Relaxed point defects in Ca2MgO3 (P-3m1)

Each is one defect in a periodic cell, named by the atoms that it adds and removes. Nearby atoms may have rearranged, and its site needn't be the most stable one. Unless it was free, the lattice is the bulk crystal's, which may come from another functional.

O in place of one Mg atom (Ca18Mg8O28, charge -4), loosely relaxed in r2SCAN:
54
Lattice="-9.7709 0 0 -4.8854 -8.4618 0 -4.8854 2.8206 7.999" pbc="T T T"
O -6.983 -7.252 1.108
O -12.557 -7.247 1.111
O -11.403 -4.699 1.146
O -8.137 -4.697 1.148
O -4.886 -4.643 1.123
O -9.772 -2.427 1.112
O -6.461 -1.911 1.124
O -3.304 -1.912 1.125
O -9.771 -7.528 1.151
O -9.769 -0.002 1.356
Ca -14.658 -6.677 2.335
Ca -11.318 -0.89 2.337
Ca -8.221 -0.891 2.335
Ca -13 -3.781 2.555
Ca -6.536 -3.775 2.555
Ca -4.885 -0.914 2.555
Ca -11.333 -6.54 2.655
Ca -8.202 -6.547 2.652
Ca -9.772 -3.843 2.658
O -4.883 -2.823 3.931
O -13.002 -5.62 3.994
O -6.542 -5.616 3.993
O -11.407 -2.852 3.991
O -8.134 -2.853 3.989
O -6.478 0.013 3.992
O -3.293 0.011 3.993
O -9.771 -0.001 4.077
O -9.765 -5.649 4.158
Ca -14.657 -4.726 5.328
Ca -13.008 -1.869 5.327
Ca -9.769 -1.856 5.339
Ca -6.53 -1.87 5.328
Ca -11.374 0.927 5.342
Ca -8.166 0.927 5.34
Ca -11.353 -4.726 5.574
Ca -8.177 -4.719 5.572
Ca -4.882 0.977 5.577
O -16.215 -3.722 6.718
O -13.094 -3.723 6.714
O -14.653 -1.022 6.718
O -9.77 -3.546 6.76
O -11.421 -0.953 6.797
O -8.121 -0.951 6.795
O -12.842 1.776 6.758
O -6.698 1.774 6.76
O -9.771 1.905 6.797
Mg -16.264 -5.601 7.983
Mg -13.052 -5.604 7.984
Mg -17.869 -2.821 7.98
Mg -14.654 -2.824 7.967
Mg -11.445 -2.82 7.983
Mg -16.26 -0.038 7.978
Mg -13.052 -0.036 7.981
Mg -9.768 0 7.967

O in place of one Mg atom (Ca18Mg8O28, charge -1, atomic moments summing to 0.9 μB), loosely relaxed in r2SCAN:
54
Lattice="-9.7709 0 0 -4.8854 -8.4618 0 -4.8854 2.8206 7.999" pbc="T T T"
Mg -11.422 -8.44 0.023
Mg -13.033 -5.658 0.02
Mg -9.776 -5.637 0.017
Mg -6.523 -5.639 0.01
Mg -8.15 -2.832 0.014
Mg -8.241 -8.361 0.082
Mg -11.358 -2.944 0.074
O -9.79 -7.507 1.182
O -12.87 -7.424 1.226
O -6.724 -7.412 1.24
O -11.402 -4.714 1.181
O -8.148 -4.701 1.17
O -4.881 -4.673 1.183
O -9.782 -2.112 1.242
O -6.494 -1.88 1.181
O -3.275 -1.88 1.184
Ca -14.672 -6.618 2.441
Ca -11.361 -0.911 2.439
Ca -8.191 -0.924 2.438
Ca -11.386 -6.565 2.632
Ca -13.03 -3.76 2.604
Ca -6.529 -3.762 2.605
Ca -4.894 -0.933 2.605
Ca -8.177 -6.542 2.651
Ca -9.76 -3.802 2.654
O -9.747 0.022 3.913
O -13.024 -5.624 4.028
O -6.522 -5.626 4.017
O -14.653 -2.812 4.008
O -11.407 -2.805 4.006
O -8.138 -2.826 4.016
O -13.021 -0.009 4.004
O -6.503 0.002 4.024
O -9.791 -5.651 4.078
Ca -8.173 0.929 5.328
Ca -14.677 -4.704 5.403
Ca -11.381 -4.637 5.445
Ca -13.012 -1.87 5.414
Ca -6.535 -1.888 5.405
Ca -9.759 -1.811 5.354
Ca -11.34 0.926 5.353
Ca -4.828 0.925 5.438
Ca -8.217 -4.732 5.559
O -16.287 -3.757 6.837
O -13.048 -3.763 6.831
O -9.782 -3.5 6.785
O -14.666 -0.955 6.829
O -11.389 -0.923 6.823
O -8.111 -0.884 6.831
O -12.825 1.75 6.787
O -9.717 1.892 6.828
O -6.627 1.781 6.896
O -10.279 -5.927 7.069
Mg -9.757 0.015 7.994

O in place of one Mg atom (Ca18Mg8O28, charge -3, atomic moments summing to 0.9 μB), loosely relaxed in r2SCAN:
54
Lattice="-9.7709 0 0 -4.8854 -8.4618 0 -4.8854 2.8206 7.999" pbc="T T T"
O -9.474 -0.194 1.002
O -11.402 -4.701 1.142
O -4.892 -4.665 1.147
O -3.295 -1.893 1.146
O -9.781 -7.519 1.156
O -6.861 -7.319 1.163
O -12.677 -7.214 1.17
O -8.152 -4.693 1.156
O -9.869 -2.342 1.166
O -6.496 -1.891 1.157
Ca -14.648 -6.743 2.27
Ca -11.265 -0.873 2.28
Ca -8.139 -0.939 2.489
Ca -13.01 -3.773 2.568
Ca -6.517 -3.792 2.565
Ca -4.861 -0.922 2.566
Ca -8.19 -6.554 2.65
Ca -11.339 -6.541 2.664
Ca -9.775 -3.831 2.664
O -9.765 -0.004 3.944
O -13.019 -5.623 3.987
O -6.52 -5.626 3.974
O -11.41 -2.836 3.988
O -8.129 -2.836 3.991
O -4.887 -2.82 3.957
O -6.493 -0.002 3.991
O -3.272 -0.003 3.975
O -9.774 -5.637 4.138
Ca -9.786 -1.845 5.344
Ca -11.367 0.924 5.318
Ca -8.181 0.939 5.341
Ca -14.661 -4.725 5.353
Ca -13.011 -1.864 5.352
Ca -6.515 -1.878 5.368
Ca -11.368 -4.718 5.579
Ca -8.179 -4.72 5.566
Ca -4.888 0.983 5.566
O -12.834 1.769 6.717
O -16.245 -3.732 6.758
O -13.084 -3.727 6.769
O -9.776 -3.537 6.754
O -14.659 -0.989 6.756
O -11.407 -0.936 6.806
O -8.137 -0.94 6.802
O -6.713 1.776 6.754
O -9.778 1.886 6.806
Mg -16.341 -5.611 7.994
Mg -13.058 -5.606 7.977
Mg -14.671 -2.808 7.985
Mg -11.445 -2.808 7.978
Mg -8.127 -2.783 7.974
Mg -13.079 0.038 7.995
Mg -9.798 0.017 7.973
Mg -6.547 -0.026 7.973

Ca in place of one O atom (Ca19Mg9O26, charge +2), loosely relaxed in r2SCAN:
54
Lattice="-9.7709 0 0 -4.8854 -8.4618 0 -4.8854 2.8206 7.999" pbc="T T T"
Ca -4.885 -0.929 0.316
O -11.409 -4.705 1.118
O -8.131 -4.706 1.12
O -9.768 -1.869 1.117
O -13.106 -7.478 1.159
O -6.429 -7.476 1.16
O -9.767 -7.445 1.159
O -4.883 -4.793 1.158
O -6.565 -1.922 1.151
O -3.198 -1.908 1.158
Ca -9.769 -3.761 2.499
Ca -14.653 -6.581 2.617
Ca -11.404 -6.57 2.558
Ca -8.133 -6.569 2.558
Ca -13.02 -3.771 2.557
Ca -6.518 -3.773 2.558
Ca -11.382 -0.939 2.558
Ca -8.15 -0.942 2.556
Ca -4.879 -0.942 2.884
O -9.769 -5.648 3.931
O -11.403 -2.818 3.93
O -8.134 -2.817 3.931
O -13.015 -5.634 3.974
O -6.522 -5.636 3.974
O -14.655 -2.828 4.004
O -13.018 0.002 4.004
O -9.768 -0.013 3.973
O -6.518 0.003 3.999
Ca -14.654 -4.664 5.348
Ca -11.359 -4.679 5.278
Ca -8.179 -4.679 5.277
Ca -9.769 -1.923 5.281
Ca -11.429 0.921 5.349
Ca -13.005 -1.895 5.418
Ca -6.535 -1.893 5.421
Ca -8.107 0.92 5.355
Ca -4.882 0.965 5.419
O -9.767 -3.763 6.786
O -16.341 -3.734 6.797
O -12.964 -3.735 6.801
O -11.394 -1.01 6.799
O -8.149 -1.003 6.8
O -14.654 -0.941 6.808
O -13.079 1.917 6.795
O -6.456 1.914 6.798
Mg -16.815 -5.336 7.824
Mg -12.492 -5.339 7.827
Mg -9.776 -0.601 7.832
Mg -9.767 -5.641 7.974
Mg -14.654 -2.784 7.988
Mg -11.394 -2.822 7.974
Mg -8.144 -2.819 7.973
Mg -16.249 -0.018 7.987
Mg -13.058 -0.024 7.985

Ca in place of one O atom (Ca19Mg9O26, charge +4), loosely relaxed in r2SCAN:
54
Lattice="-9.7709 0 0 -4.8854 -8.4618 0 -4.8854 2.8206 7.999" pbc="T T T"
Mg -14.655 -8.434 0.047
Mg -11.945 -8.151 0.017
Mg -7.594 -8.144 0.019
Mg -13.052 -5.655 0.047
Mg -6.49 -5.654 0.045
Mg -4.891 -3.448 0.02
O -6.428 -1.839 1.046
O -9.764 -7.612 1.052
O -11.422 -4.716 1.131
O -8.12 -4.713 1.133
O -9.768 -1.854 1.131
O -3.332 -1.836 1.053
O -13.134 -7.461 1.263
O -6.403 -7.458 1.263
O -4.885 -4.826 1.262
Ca -9.771 -3.76 2.531
Ca -11.387 -6.562 2.586
Ca -8.153 -6.562 2.586
Ca -13.005 -3.76 2.586
Ca -6.536 -3.761 2.587
Ca -11.388 -0.96 2.586
Ca -8.153 -0.96 2.587
Ca -14.655 -6.581 2.701
Ca -4.885 -0.94 2.709
O -9.77 -5.655 3.965
O -11.411 -2.813 3.966
O -8.129 -2.813 3.966
O -4.886 -2.799 3.99
O -6.494 -0.011 3.99
O -3.276 -0.011 3.99
O -16.279 -5.644 4.073
O -13.03 -5.644 4.071
O -9.769 0.005 4.071
Ca -11.359 -4.678 5.346
Ca -8.18 -4.679 5.346
Ca -14.654 -4.541 5.274
Ca -9.77 -1.925 5.346
Ca -11.537 0.859 5.276
Ca -8.003 0.859 5.276
Ca -13.007 -1.892 5.438
Ca -6.534 -1.893 5.441
Ca -4.885 0.964 5.44
O -16.29 -3.826 6.841
O -13.019 -3.822 6.841
O -14.657 -0.94 6.818
O -11.343 -0.918 6.839
O -8.203 -0.913 6.841
O -12.977 1.917 6.84
O -6.566 1.919 6.841
O -9.769 -3.761 6.867
Ca -9.764 1.884 7.832
Mg -14.655 -2.79 7.986
Mg -16.259 -0.014 7.986
Mg -13.056 -0.017 7.983

Ca in place of one O atom (Ca19Mg9O26, charge -2), loosely relaxed in r2SCAN:
54
Lattice="-9.7709 0 0 -4.8854 -8.4618 0 -4.8854 2.8206 7.999" pbc="T T T"
Mg -9.767 -0.002 0.032
O -12.977 -7.495 1.091
O -6.562 -7.496 1.1
O -4.886 -4.69 1.132
O -9.771 -1.936 1.09
O -6.498 -1.888 1.128
O -3.269 -1.888 1.13
O -9.77 -7.506 1.171
O -11.382 -4.712 1.171
O -8.158 -4.713 1.17
Ca -14.652 -6.542 2.539
Ca -11.436 -0.966 2.54
Ca -8.104 -0.963 2.539
Ca -11.421 -6.598 2.603
Ca -8.121 -6.596 2.605
Ca -13.025 -3.761 2.569
Ca -6.517 -3.76 2.569
Ca -9.767 -3.734 2.603
Ca -4.885 -0.941 2.573
O -12.997 -5.594 3.995
O -9.77 -5.642 4.019
O -6.539 -5.593 3.991
O -11.425 -2.874 3.997
O -8.112 -2.873 4
O -4.883 -2.826 3.97
Ca -9.772 -0.007 4.01
O -6.454 -0.001 3.997
O -3.313 -0.003 3.994
Ca -14.655 -4.732 5.387
Ca -11.397 -4.705 5.422
Ca -8.136 -4.707 5.419
Ca -13.004 -1.869 5.383
Ca -9.769 -1.922 5.447
Ca -6.528 -1.87 5.384
Ca -4.881 0.936 5.418
Ca -11.431 0.959 5.447
Ca -8.104 0.96 5.446
O -16.267 -3.754 6.818
O -13.04 -3.754 6.819
O -14.652 -0.961 6.819
O -9.766 -3.773 6.856
O -11.447 -0.973 6.897
O -8.089 -0.971 6.89
O -13.037 1.883 6.86
O -9.766 1.933 6.899
O -6.5 1.882 6.857
Mg -16.275 -5.631 7.992
Mg -13.034 -5.629 7.994
Mg -17.895 -2.823 7.996
Mg -14.654 -2.824 7.994
Mg -11.411 -2.823 7.995
Mg -16.274 -0.016 7.996
Mg -13.034 -0.014 7.998
Mg -9.77 -0.002 7.955

Ca in place of one O atom (Ca19Mg9O26, charge -4), loosely relaxed in r2SCAN:
54
Lattice="-9.7709 0 0 -4.8854 -8.4618 0 -4.8854 2.8206 7.999" pbc="T T T"
Mg -12.992 -5.632 0.002
Mg -9.777 -5.603 0.027
Mg -6.542 -5.627 0.002
Mg -11.351 -2.848 0.019
Mg -8.184 -2.835 0.026
Mg -9.764 -0.036 0.002
Ca -4.901 -0.947 0.236
O -13.117 -7.468 1.126
O -6.431 -7.473 1.124
O -4.883 -4.794 1.124
O -9.806 -7.397 1.21
O -11.388 -4.695 1.182
O -8.152 -4.696 1.187
O -9.772 -1.89 1.181
O -6.65 -1.909 1.203
O -3.139 -1.945 1.174
Ca -11.413 -6.588 2.615
Ca -8.135 -6.59 2.6
Ca -13.036 -3.758 2.593
Ca -9.768 -3.762 2.591
Ca -6.501 -3.759 2.594
Ca -11.404 -0.932 2.595
Ca -8.145 -0.923 2.612
Ca -14.657 -6.58 2.658
Ca -4.898 -0.923 2.831
O -13.025 -5.632 3.932
O -6.516 -5.637 3.946
O -9.775 -0.006 3.927
O -9.769 -5.647 3.969
O -14.643 -2.846 4.002
O -11.407 -2.815 3.957
O -8.134 -2.816 3.964
O -12.994 0.004 4.003
O -6.538 0.012 3.991
Ca -11.411 -4.716 5.312
Ca -8.141 -4.701 5.309
Ca -9.763 -1.86 5.309
Ca -14.654 -4.685 5.438
Ca -13.041 -1.871 5.393
Ca -6.492 -1.873 5.38
Ca -11.41 0.93 5.439
Ca -8.116 0.923 5.448
Ca -4.881 0.921 5.38
O -9.773 -3.758 6.792
O -16.377 -3.611 6.859
O -12.958 -3.603 6.884
O -11.509 -1.078 6.891
O -8.009 -1.102 6.879
O -14.645 -0.948 6.899
O -13.203 1.885 6.861
O -6.315 1.852 6.878
Mg -12.491 -5.361 7.736
Mg -16.81 -5.336 7.749
Mg -9.74 -0.614 7.727

Ca in place of one O atom (Ca19Mg9O26, charge +3, atomic moments summing to 0.3 μB), loosely relaxed in r2SCAN:
54
Lattice="-9.7709 0 0 -4.8854 -8.4618 0 -4.8854 2.8206 7.999" pbc="T T T"
Mg -4.883 -8.453 0
Mg -3.266 -5.642 0
Ca -4.889 -0.93 0.053
O -9.768 -7.524 1.101
O -11.413 -4.708 1.112
O -8.126 -4.71 1.113
O -9.768 -1.863 1.111
O -6.499 -1.886 1.096
O -3.264 -1.869 1.095
O -13.126 -7.465 1.207
O -6.41 -7.465 1.206
O -4.883 -4.816 1.204
Ca -9.769 -3.76 2.504
Ca -11.394 -6.567 2.563
Ca -8.145 -6.567 2.563
Ca -13.011 -3.763 2.562
Ca -6.527 -3.766 2.563
Ca -11.385 -0.951 2.563
Ca -8.148 -0.952 2.562
Ca -14.653 -6.581 2.651
Ca -4.883 -0.94 2.78
O -9.768 -5.651 3.939
O -11.405 -2.816 3.938
O -8.131 -2.815 3.939
O -13.011 -5.632 3.997
O -6.525 -5.635 3.997
O -4.883 -2.815 3.987
O -9.767 -0.016 3.996
O -6.507 -0.003 3.987
O -3.259 -0.005 3.987
Ca -11.358 -4.679 5.297
Ca -8.179 -4.679 5.294
Ca -14.654 -4.62 5.297
Ca -9.769 -1.924 5.298
Ca -11.466 0.899 5.298
Ca -8.07 0.9 5.302
Ca -13.007 -1.893 5.415
Ca -6.531 -1.891 5.417
Ca -4.881 0.962 5.416
O -16.315 -3.781 6.81
O -12.99 -3.785 6.814
O -9.766 -3.763 6.815
O -11.364 -0.963 6.812
O -8.178 -0.958 6.813
O -14.654 -0.941 6.804
O -13.022 1.919 6.811
O -6.51 1.919 6.811
Mg -16.844 -5.315 7.912
Mg -12.467 -5.325 7.918
Mg -9.774 -0.634 7.921
Mg -14.654 -2.784 7.978
Mg -11.388 -2.826 7.998
Mg -16.25 -0.018 7.976
Mg -13.056 -0.022 7.976

Ca in place of one O atom (Ca19Mg9O26, charge +1, atomic moments summing to 0.5 μB), loosely relaxed in r2SCAN:
54
Lattice="-9.7709 0 0 -4.8854 -8.4618 0 -4.8854 2.8206 7.999" pbc="T T T"
Mg -9.77 -5.602 0.003
Mg -8.179 -2.847 0
Ca -4.971 -0.91 0.241
O -13.095 -7.478 1.139
O -6.432 -7.487 1.147
O -4.87 -4.788 1.14
O -11.402 -4.692 1.145
O -8.136 -4.71 1.136
O -9.783 -1.88 1.14
O -9.735 -7.422 1.185
O -6.597 -1.961 1.18
O -3.217 -1.89 1.169
Ca -9.767 -3.76 2.517
Ca -14.642 -6.586 2.612
Ca -11.402 -6.576 2.555
Ca -8.116 -6.575 2.571
Ca -13.02 -3.77 2.563
Ca -6.506 -3.78 2.554
Ca -11.379 -0.934 2.576
Ca -8.148 -0.936 2.55
Ca -4.858 -0.951 2.84
O -9.765 -5.647 3.937
O -11.399 -2.821 3.942
O -8.132 -2.819 3.931
O -13.016 -5.634 3.962
O -6.508 -5.634 3.955
O -14.645 -2.838 4.002
O -13.007 0 4.012
O -9.761 -0.008 3.961
O -6.509 0.001 3.974
Ca -11.371 -4.693 5.291
Ca -8.164 -4.684 5.262
Ca -9.762 -1.906 5.291
Ca -14.663 -4.687 5.4
Ca -13.001 -1.89 5.416
Ca -6.517 -1.881 5.394
Ca -8.105 0.918 5.381
Ca -11.395 0.952 5.419
Ca -4.881 0.951 5.402
O -9.759 -3.77 6.772
O -12.952 -3.728 6.806
O -16.365 -3.636 6.806
O -11.41 -1.045 6.81
O -8.095 -1.04 6.801
O -14.645 -0.945 6.816
O -13.167 1.896 6.816
O -6.439 1.902 6.807
Mg -16.859 -5.296 7.726
Mg -12.528 -5.377 7.831
Mg -9.74 -0.578 7.8
Mg -11.395 -2.827 7.965
Mg -8.129 -2.794 7.965
Mg -16.257 -0.019 7.992
Mg -4.902 2.8 7.971

Ca in place of one O atom (Ca19Mg9O26, charge -1, atomic moments summing to 0.6 μB), relaxed in r2SCAN:
54
Lattice="-9.7709 0 0 -4.8854 -8.4618 0 -4.8854 2.8206 7.999" pbc="T T T"
Mg -11.383 -8.429 0.002
Mg -8.152 -8.43 0.004
Mg -9.772 0.004 0.015
O -12.994 -7.501 1.1
O -6.551 -7.5 1.105
O -4.885 -4.686 1.129
O -9.77 -1.926 1.097
O -6.498 -1.89 1.136
O -3.273 -1.889 1.132
O -9.773 -7.51 1.172
O -11.383 -4.709 1.17
O -8.156 -4.704 1.169
Ca -14.644 -6.493 2.52
Ca -11.461 -1.003 2.503
Ca -8.082 -0.985 2.487
Ca -11.418 -6.594 2.601
Ca -8.127 -6.589 2.592
Ca -13.028 -3.767 2.57
Ca -6.512 -3.767 2.571
Ca -9.769 -3.737 2.606
Ca -4.885 -0.94 2.569
O -12.995 -5.597 3.996
O -9.768 -5.648 4.017
O -6.543 -5.613 3.99
O -11.429 -2.87 3.995
O -8.11 -2.854 3.998
O -4.883 -2.818 3.973
Ca -9.768 -0.002 3.994
O -6.494 -0.01 4.001
O -3.273 0.005 3.989
Ca -14.656 -4.73 5.384
Ca -11.395 -4.701 5.42
Ca -8.139 -4.699 5.419
Ca -13.005 -1.872 5.39
Ca -6.526 -1.879 5.398
Ca -4.882 0.935 5.42
Ca -9.778 -1.974 5.469
Ca -11.455 0.981 5.502
Ca -8.076 0.999 5.487
O -16.267 -3.762 6.822
O -13.041 -3.757 6.82
O -14.65 -0.957 6.818
O -9.767 -3.782 6.861
O -11.428 -0.966 6.889
O -8.101 -0.966 6.885
O -13.039 1.885 6.853
O -9.766 1.92 6.892
O -6.493 1.884 6.858
Mg -17.888 -2.822 7.991
Mg -14.654 -2.823 7.995
Mg -11.42 -2.825 7.997
Mg -16.271 -0.036 7.986
Mg -13.04 -0.038 7.986
Mg -9.764 -0.008 7.974

Mg in place of one O atom (Ca18Mg10O26, charge +2), loosely relaxed in r2SCAN:
54
Lattice="-9.7709 0 0 -4.8854 -8.4618 0 -4.8854 2.8206 7.999" pbc="T T T"
Mg -4.887 -0.936 0.19
O -9.765 -7.619 1.11
O -11.411 -4.708 1.125
O -8.129 -4.709 1.126
O -9.769 -1.867 1.124
O -6.421 -1.839 1.11
O -3.341 -1.824 1.102
O -13.094 -7.483 1.164
O -6.439 -7.483 1.16
O -4.881 -4.782 1.162
Ca -9.77 -3.761 2.508
Ca -14.654 -6.583 2.618
Ca -11.402 -6.58 2.558
Ca -8.135 -6.58 2.559
Ca -13.026 -3.764 2.559
Ca -6.513 -3.767 2.558
Ca -11.393 -0.937 2.56
Ca -8.143 -0.937 2.557
Ca -4.885 -0.939 2.814
O -9.77 -5.655 3.923
O -11.409 -2.814 3.923
O -8.129 -2.813 3.924
O -13.02 -5.636 3.987
O -6.515 -5.639 3.99
O -14.654 -2.848 4.011
O -13.002 0.011 4.011
O -9.768 -0.007 3.988
O -6.535 0.013 4.013
Ca -11.365 -4.68 5.297
Ca -8.175 -4.683 5.294
Ca -9.772 -1.918 5.297
Ca -14.653 -4.687 5.385
Ca -13.01 -1.89 5.403
Ca -6.526 -1.889 5.408
Ca -11.411 0.932 5.382
Ca -8.131 0.935 5.39
Ca -4.882 0.958 5.406
O -9.767 -3.761 6.787
O -16.337 -3.741 6.805
O -12.968 -3.742 6.811
O -11.389 -1 6.809
O -8.152 -0.999 6.807
O -14.653 -0.941 6.809
O -13.069 1.916 6.805
O -6.464 1.918 6.807
Mg -16.742 -5.377 7.879
Mg -12.571 -5.384 7.887
Mg -9.773 -0.523 7.885
Mg -9.766 -5.63 7.969
Mg -14.653 -2.802 7.97
Mg -11.386 -2.828 7.968
Mg -8.15 -2.826 7.97
Mg -16.263 -0.011 7.968
Mg -13.044 -0.016 7.969

Mg in place of one O atom (Ca18Mg10O26, charge +4), loosely relaxed in r2SCAN:
54
Lattice="-9.7709 0 0 -4.8854 -8.4618 0 -4.8854 2.8206 7.999" pbc="T T T"
Mg -4.874 -0.927 0.45
O -9.778 -7.616 1.007
O -6.409 -1.833 0.979
O -3.333 -1.814 0.995
O -11.42 -4.711 1.096
O -8.122 -4.712 1.097
O -9.765 -1.861 1.097
O -13.109 -7.476 1.198
O -6.425 -7.474 1.197
O -4.884 -4.793 1.197
Ca -9.771 -3.763 2.497
Ca -14.653 -6.582 2.643
Ca -11.406 -6.558 2.558
Ca -8.137 -6.561 2.555
Ca -13.008 -3.776 2.557
Ca -6.532 -3.779 2.558
Ca -11.372 -0.946 2.559
Ca -8.162 -0.945 2.557
Ca -4.884 -0.939 2.934
O -9.768 -5.664 3.912
O -11.415 -2.81 3.911
O -8.123 -2.809 3.911
O -16.277 -5.646 4.023
O -13.033 -5.644 4.024
O -14.657 -2.843 3.999
O -13.005 0.009 4.002
O -9.766 0.007 4.025
O -6.533 0.009 4.002
Ca -11.353 -4.677 5.29
Ca -8.183 -4.676 5.293
Ca -14.655 -4.608 5.309
Ca -9.77 -1.931 5.295
Ca -11.477 0.892 5.312
Ca -8.058 0.894 5.314
Ca -12.986 -1.91 5.43
Ca -6.556 -1.905 5.434
Ca -4.882 0.985 5.43
O -16.309 -3.799 6.796
O -13 -3.804 6.8
O -9.77 -3.762 6.813
O -11.361 -0.953 6.793
O -14.655 -0.944 6.784
O -8.192 -0.942 6.8
O -13.009 1.921 6.794
O -6.521 1.92 6.794
Mg -16.79 -5.351 7.924
Mg -12.505 -5.354 7.921
Mg -14.657 -2.791 7.945
Mg -9.785 -0.58 7.923
Mg -13.058 -0.024 7.94
Mg -6.478 -0.018 7.942
Mg -9.761 -5.61 7.995
Mg -11.37 -2.838 7.994
Mg -8.173 -2.835 7.996

Mg in place of one O atom (Ca18Mg10O26, charge -2), loosely relaxed in r2SCAN:
54
Lattice="-9.7709 0 0 -4.8854 -8.4618 0 -4.8854 2.8206 7.999" pbc="T T T"
Mg -11.335 -8.35 0.002
Mg -12.902 -5.638 0.011
Mg -9.764 -5.646 0.005
Mg -11.341 -2.934 0.011
Mg -8.207 -2.934 0.005
Mg -9.786 0.008 0.047
O -6.644 -7.446 1.044
O -12.892 -7.437 1.102
O -4.869 -4.624 1.068
O -9.779 -2.042 1.101
O -6.44 -1.927 1.057
O -3.32 -1.941 1.063
O -9.764 -7.484 1.184
O -11.369 -4.72 1.188
O -8.172 -4.728 1.185
Ca -14.657 -6.436 2.392
Ca -11.538 -1.015 2.384
Ca -7.981 -1.033 2.373
Ca -11.39 -6.599 2.648
Ca -13.022 -3.769 2.561
Ca -9.752 -3.764 2.645
Ca -6.503 -3.771 2.558
Ca -4.875 -0.947 2.557
Ca -8.069 -6.627 2.664
O -4.867 -2.834 3.929
O -13.017 -5.648 4.009
O -6.529 -5.549 4.026
O -8.103 -2.897 3.983
O -11.384 -2.823 4.001
Mg -9.828 0.03 3.966
O -6.421 0.001 3.988
O -3.358 -0.031 4.021
O -9.764 -5.644 4.064
Ca -6.517 -1.878 5.322
Ca -14.655 -4.712 5.359
Ca -11.395 -4.701 5.437
Ca -8.146 -4.691 5.439
Ca -13.016 -1.873 5.356
Ca -4.895 0.937 5.44
Ca -9.73 -2.002 5.616
Ca -11.571 1.039 5.64
Ca -8.01 0.965 5.62
O -16.249 -3.738 6.816
O -13.063 -3.74 6.799
O -14.659 -0.985 6.817
O -9.788 -3.825 6.896
O -11.525 -1.007 6.9
O -8.012 -1.019 6.884
O -13.119 1.934 6.94
O -6.466 1.931 6.897
O -9.777 2.021 6.9
Mg -13.083 -5.541 7.983
Mg -11.513 -2.824 7.985
Mg -9.786 0.005 7.966

Mg in place of one O atom (Ca18Mg10O26, charge +3, atomic moments summing to 0.3 μB), loosely relaxed in r2SCAN:
54
Lattice="-9.7709 0 0 -4.8854 -8.4618 0 -4.8854 2.8206 7.999" pbc="T T T"
Mg -4.883 -0.937 0.281
O -6.405 -1.835 1.046
O -3.346 -1.813 1.044
O -9.777 -7.633 1.051
O -11.415 -4.709 1.115
O -8.126 -4.712 1.115
O -9.766 -1.864 1.114
O -13.1 -7.48 1.177
O -6.435 -7.48 1.176
O -4.883 -4.787 1.176
Ca -9.769 -3.762 2.505
Ca -14.654 -6.581 2.625
Ca -11.404 -6.575 2.563
Ca -8.138 -6.577 2.559
Ca -13.024 -3.767 2.56
Ca -6.516 -3.77 2.561
Ca -11.387 -0.938 2.562
Ca -8.146 -0.939 2.56
Ca -4.885 -0.94 2.858
O -9.768 -5.659 3.918
O -11.412 -2.813 3.918
O -8.126 -2.811 3.917
O -16.283 -5.643 4.003
O -13.027 -5.64 4.003
O -14.655 -2.842 4.011
O -13.006 0.009 4.01
O -9.767 0 4.003
O -6.531 0.01 4.012
Ca -11.362 -4.682 5.295
Ca -8.174 -4.68 5.295
Ca -9.769 -1.921 5.297
Ca -14.656 -4.655 5.351
Ca -12.998 -1.899 5.419
Ca -6.543 -1.898 5.422
Ca -11.438 0.916 5.35
Ca -8.099 0.917 5.355
Ca -4.881 0.974 5.421
O -16.323 -3.769 6.804
O -12.984 -3.775 6.807
O -9.768 -3.762 6.799
O -11.372 -0.973 6.803
O -8.174 -0.968 6.806
O -14.654 -0.941 6.799
O -13.033 1.921 6.805
O -6.495 1.919 6.802
Mg -16.759 -5.362 7.905
Mg -12.542 -5.374 7.907
Mg -9.778 -0.549 7.908
Mg -9.764 -5.62 7.981
Mg -14.656 -2.796 7.957
Mg -11.38 -2.834 7.979
Mg -8.162 -2.828 7.98
Mg -13.05 -0.018 7.955
Mg -6.486 -0.014 7.956

Mg in place of one O atom (Ca18Mg10O26, charge -1, atomic moments summing to 0.4 μB), loosely relaxed in r2SCAN:
54
Lattice="-9.7709 0 0 -4.8854 -8.4618 0 -4.8854 2.8206 7.999" pbc="T T T"
Mg -11.33 -8.347 0
Mg -12.909 -5.639 0.01
Mg -11.344 -2.925 0.01
Mg -8.208 -2.939 0
Mg -0.012 0.005 0.016
O -12.913 -7.457 1.093
O -6.612 -7.466 1.096
O -4.855 -4.64 1.094
O -9.771 -2.011 1.095
O -6.421 -1.934 1.072
O -3.295 -1.938 1.093
O -9.76 -7.491 1.182
O -11.366 -4.721 1.184
O -8.165 -4.727 1.184
Ca -7.976 -1.037 2.339
Ca -14.672 -6.448 2.382
Ca -11.525 -0.993 2.383
Ca -11.402 -6.598 2.636
Ca -13.014 -3.77 2.565
Ca -9.759 -3.753 2.635
Ca -6.501 -3.779 2.561
Ca -4.864 -0.944 2.562
Ca -8.121 -6.595 2.658
O -4.869 -2.831 3.937
O -13.031 -5.653 3.996
O -6.548 -5.576 4.018
O -8.103 -2.883 3.978
O -11.39 -2.814 3.996
Mg -9.782 0.004 3.994
O -6.44 -0.005 3.979
O -3.333 -0.003 4.017
O -9.78 -5.637 4.057
Ca -6.52 -1.877 5.339
Ca -14.661 -4.717 5.36
Ca -11.409 -4.697 5.429
Ca -8.151 -4.688 5.433
Ca -13.016 -1.868 5.36
Ca -4.902 0.938 5.433
Ca -9.744 -2.016 5.61
Ca -8.013 0.981 5.607
Ca -11.564 1.035 5.67
O -16.256 -3.741 6.812
O -13.056 -3.745 6.809
O -14.66 -0.976 6.813
O -9.798 -3.824 6.897
O -11.507 -1.004 6.903
O -8.036 -1.003 6.889
O -13.124 1.934 6.923
O -6.475 1.933 6.897
O -9.769 2.002 6.9
Mg -13.077 -5.545 7.983
Mg -14.651 -2.825 7.998
Mg -11.509 -2.828 7.984
Mg -9.761 -0.006 7.979
